Relaxed structures from a DFT study of C2H5 adsorbed on Rh(111)

They can include metastable forms and reference structures, such as a clean host or a free molecule. Learned potentials proposed many of the starting structures, and made any amorphous part.

A slab (C2H5Rh64), relaxed in rev-vdW-DF2 with the first 32 atoms held:
71
Lattice="10.7803 0 0 -5.3901 9.336 0 0 0 22.5" pbc="T T F"
Rh 0 1.556 6
Rh 2.695 1.556 6
Rh 5.39 1.556 6
Rh 8.085 1.556 6
Rh -1.347 3.89 6
Rh 1.347 3.89 6
Rh 4.043 3.89 6
Rh 6.738 3.89 6
Rh -2.695 6.224 6
Rh 0 6.224 6
Rh 2.695 6.224 6
Rh 5.39 6.224 6
Rh -4.043 8.558 6
Rh -1.348 8.558 6
Rh 1.348 8.558 6
Rh 4.043 8.558 6
Rh 1.347 0.778 8.2
Rh 4.043 0.778 8.2
Rh 6.738 0.778 8.2
Rh 9.433 0.778 8.2
Rh 0 3.112 8.2
Rh 2.695 3.112 8.2
Rh 5.39 3.112 8.2
Rh 8.085 3.112 8.2
Rh -1.347 5.446 8.2
Rh 1.347 5.446 8.2
Rh 4.043 5.446 8.2
Rh 6.738 5.446 8.2
Rh -2.695 7.78 8.2
Rh 0 7.78 8.2
Rh 2.695 7.78 8.2
Rh 5.39 7.78 8.2
Rh 2.692 0.008 10.366
Rh 5.381 0.008 10.366
Rh 8.078 0.003 10.364
Rh 10.775 0.003 10.364
Rh 1.346 2.339 10.363
Rh 4.037 2.347 10.376
Rh 6.729 2.339 10.363
Rh 9.427 2.339 10.365
Rh 0 4.672 10.368
Rh 2.7 4.665 10.38
Rh 5.373 4.663 10.379
Rh 8.073 4.672 10.367
Rh -1.353 7.006 10.365
Rh 1.347 6.999 10.37
Rh 4.038 7.001 10.363
Rh 6.727 7 10.37
Rh -0.009 1.559 12.529
Rh 2.683 1.561 12.527
Rh 5.387 1.558 12.529
Rh 8.079 1.56 12.53
Rh -1.356 3.895 12.532
Rh 1.328 3.893 12.529
Rh 6.741 3.891 12.529
Rh -2.698 6.231 12.532
Rh -0.015 6.232 12.533
Rh 2.677 6.239 12.532
Rh 5.388 6.235 12.531
Rh -4.048 8.565 12.534
Rh -1.355 8.563 12.532
Rh 1.337 8.566 12.531
Rh 4.035 8.571 12.525
Rh 4.035 3.904 12.665
C 4.018 3.976 14.76
H 3.116 3.413 15.049
H 4.907 3.397 15.058
H 4.926 5.946 15.058
H 3.138 5.956 15.064
C 4.029 5.367 15.355
H 4.032 5.318 16.461

A slab (C2H5Rh64), relaxed in rev-vdW-DF2 with the first 32 atoms held:
71
Lattice="10.7803 0 0 -5.3901 9.336 0 0 0 22.5" pbc="T T F"
Rh 0 1.556 6
Rh 2.695 1.556 6
Rh 5.39 1.556 6
Rh 8.085 1.556 6
Rh -1.347 3.89 6
Rh 1.347 3.89 6
Rh 4.043 3.89 6
Rh 6.738 3.89 6
Rh -2.695 6.224 6
Rh 0 6.224 6
Rh 2.695 6.224 6
Rh 5.39 6.224 6
Rh -4.043 8.558 6
Rh -1.348 8.558 6
Rh 1.348 8.558 6
Rh 4.043 8.558 6
Rh 1.347 0.778 8.2
Rh 4.043 0.778 8.2
Rh 6.738 0.778 8.2
Rh 9.433 0.778 8.2
Rh 0 3.112 8.2
Rh 2.695 3.112 8.2
Rh 5.39 3.112 8.2
Rh 8.085 3.112 8.2
Rh -1.347 5.446 8.2
Rh 1.347 5.446 8.2
Rh 4.043 5.446 8.2
Rh 6.738 5.446 8.2
Rh -2.695 7.78 8.2
Rh 0 7.78 8.2
Rh 2.695 7.78 8.2
Rh 5.39 7.78 8.2
Rh 2.695 0.006 10.364
Rh 5.385 0.015 10.378
Rh 8.075 0.006 10.366
Rh 10.774 0.004 10.365
Rh 1.347 2.337 10.367
Rh 4.046 2.333 10.38
Rh 6.722 2.331 10.376
Rh 9.421 2.338 10.368
Rh -0.006 4.672 10.364
Rh 2.692 4.667 10.367
Rh 5.386 4.666 10.366
Rh 8.076 4.667 10.368
Rh -1.351 7.01 10.366
Rh 1.338 7.01 10.367
Rh 4.036 7.005 10.365
Rh 6.732 7.005 10.365
Rh -0.007 1.561 12.531
Rh 2.677 1.56 12.529
Rh 8.087 1.556 12.531
Rh -1.351 3.898 12.53
Rh 1.336 3.898 12.533
Rh 4.027 3.906 12.529
Rh 6.729 3.904 12.531
Rh -2.701 6.23 12.534
Rh -0.008 6.227 12.532
Rh 2.685 6.23 12.532
Rh 5.382 6.234 12.53
Rh -4.051 8.561 12.53
Rh -1.361 8.56 12.527
Rh 1.345 8.555 12.53
Rh 4.038 8.56 12.53
Rh 5.387 1.564 12.657
C 5.368 1.615 14.754
H 4.419 2.108 15.022
H 5.312 0.555 15.051
H 7.516 1.822 15.118
H 6.632 3.375 15.068
C 6.559 2.314 15.375
H 6.478 2.307 16.48

A slab (C2H5Rh64), relaxed in rev-vdW-DF2 with the first 32 atoms held:
71
Lattice="10.7803 0 0 -5.3901 9.336 0 0 0 22.5" pbc="T T F"
Rh 0 1.556 6
Rh 2.695 1.556 6
Rh 5.39 1.556 6
Rh 8.085 1.556 6
Rh -1.347 3.89 6
Rh 1.347 3.89 6
Rh 4.043 3.89 6
Rh 6.738 3.89 6
Rh -2.695 6.224 6
Rh 0 6.224 6
Rh 2.695 6.224 6
Rh 5.39 6.224 6
Rh -4.043 8.558 6
Rh -1.348 8.558 6
Rh 1.348 8.558 6
Rh 4.043 8.558 6
Rh 1.347 0.778 8.2
Rh 4.043 0.778 8.2
Rh 6.738 0.778 8.2
Rh 9.433 0.778 8.2
Rh 0 3.112 8.2
Rh 2.695 3.112 8.2
Rh 5.39 3.112 8.2
Rh 8.085 3.112 8.2
Rh -1.347 5.446 8.2
Rh 1.347 5.446 8.2
Rh 4.043 5.446 8.2
Rh 6.738 5.446 8.2
Rh -2.695 7.78 8.2
Rh 0 7.78 8.2
Rh 2.695 7.78 8.2
Rh 5.39 7.78 8.2
Rh 2.69 0.003 10.366
Rh 5.383 0.019 10.395
Rh 8.076 0.003 10.362
Rh 10.775 0 10.363
Rh 1.343 2.336 10.363
Rh 4.042 2.335 10.371
Rh 6.734 2.348 10.372
Rh 9.426 2.337 10.36
Rh -0.013 4.671 10.362
Rh 2.698 4.665 10.367
Rh 5.393 4.665 10.373
Rh 8.075 4.666 10.374
Rh -1.359 7.003 10.368
Rh 1.335 7.006 10.36
Rh 4.036 7.001 10.364
Rh 6.73 7 10.366
Rh 2.67 1.55 12.527
Rh 8.121 1.531 12.517
Rh -0.003 1.557 12.528
Rh -1.36 3.887 12.528
Rh 1.32 3.894 12.527
Rh 3.988 3.919 12.53
Rh -2.72 6.209 12.535
Rh -0.016 6.223 12.53
Rh 2.674 6.235 12.526
Rh 5.378 6.241 12.528
Rh 1.344 8.544 12.53
Rh -4.048 8.557 12.53
Rh -1.364 8.553 12.534
Rh 4.038 8.553 12.53
Rh 5.401 1.55 12.584
Rh 6.708 3.862 12.631
H 5.684 1.864 14.441
C 6.055 2.963 14.433
H 4.07 3.898 14.735
H 7.027 2.862 14.947
C 5.059 3.779 15.243
H 5.442 4.788 15.448
H 4.83 3.282 16.204
